Relaxed structures: F-43m CdSe(110) on I41/amd ZrSiO4(100)

3 cells of CdSe(110) on 2 of ZrSiO4(100), with [001] along [001]; the film is strained by +1.9% and −2.0% in the plane and +0.4% along its normal. The learned potential PET-MAD placed the film on the substrate, for up to three pairs of terminations. DFT then relaxed up to 6 Å on each side of the interface, with the rest of the substrate held and the rest of the film rigid, and the same atoms of each slab alone.

The strained slab of F-43m CdSe(110) alone (33 Cd and 33 Se atoms), relaxed in r2SCAN+rVV10:
66
Lattice="5.9897 0 0 0 13.211 0 0 0 35.84" pbc="T T F"
Se 5.087 3.035 6.907
Se 5.089 7.44 6.908
Se 5.09 11.841 6.904
Cd 3.919 0.833 7.617
Cd 3.92 5.24 7.617
Cd 3.922 9.642 7.619
Cd 0.464 3.035 9.142
Cd 0.464 7.438 9.142
Cd 0.464 11.841 9.14
Se 1.942 0.833 9.303
Se 1.943 5.236 9.304
Se 1.943 9.64 9.304
Se 4.966 3.026 11.383
Se 4.967 7.43 11.383
Se 4.967 11.834 11.383
Cd 3.486 0.823 11.464
Cd 3.486 5.228 11.464
Cd 3.487 9.631 11.464
Se 1.928 0.812 13.582
Cd 0.452 3.014 13.583
Se 1.928 5.216 13.582
Cd 0.452 7.418 13.583
Se 1.928 9.62 13.582
Cd 0.452 11.821 13.583
Cd 3.447 0.812 15.752
Se 4.923 3.014 15.751
Cd 3.447 5.216 15.752
Se 4.923 7.418 15.751
Cd 3.447 9.62 15.752
Se 4.923 11.821 15.751
Se 1.928 0.812 17.92
Cd 0.452 3.014 17.921
Se 1.928 5.216 17.92
Cd 0.452 7.418 17.921
Se 1.928 9.62 17.92
Cd 0.452 11.821 17.921
Cd 3.447 0.812 20.09
Se 4.923 3.014 20.089
Cd 3.447 5.216 20.09
Se 4.923 7.418 20.089
Cd 3.447 9.62 20.09
Se 4.923 11.821 20.089
Se 1.928 0.812 22.258
Cd 0.452 3.014 22.259
Se 1.928 5.216 22.258
Cd 0.452 7.418 22.259
Se 1.928 9.62 22.258
Cd 0.452 11.821 22.259
Cd 3.483 0.823 24.377
Cd 3.483 5.227 24.377
Cd 3.483 9.63 24.377
Se 4.965 3.025 24.455
Se 4.965 7.429 24.455
Se 4.965 11.833 24.455
Se 1.939 0.832 26.538
Se 1.939 5.236 26.538
Se 1.939 9.64 26.538
Cd 0.46 3.034 26.699
Cd 0.46 7.438 26.699
Cd 0.46 11.841 26.699
Cd 3.919 0.835 28.224
Cd 3.919 5.238 28.224
Cd 3.919 9.642 28.224
Se 5.09 3.035 28.936
Se 5.09 7.439 28.936
Se 5.09 11.843 28.936
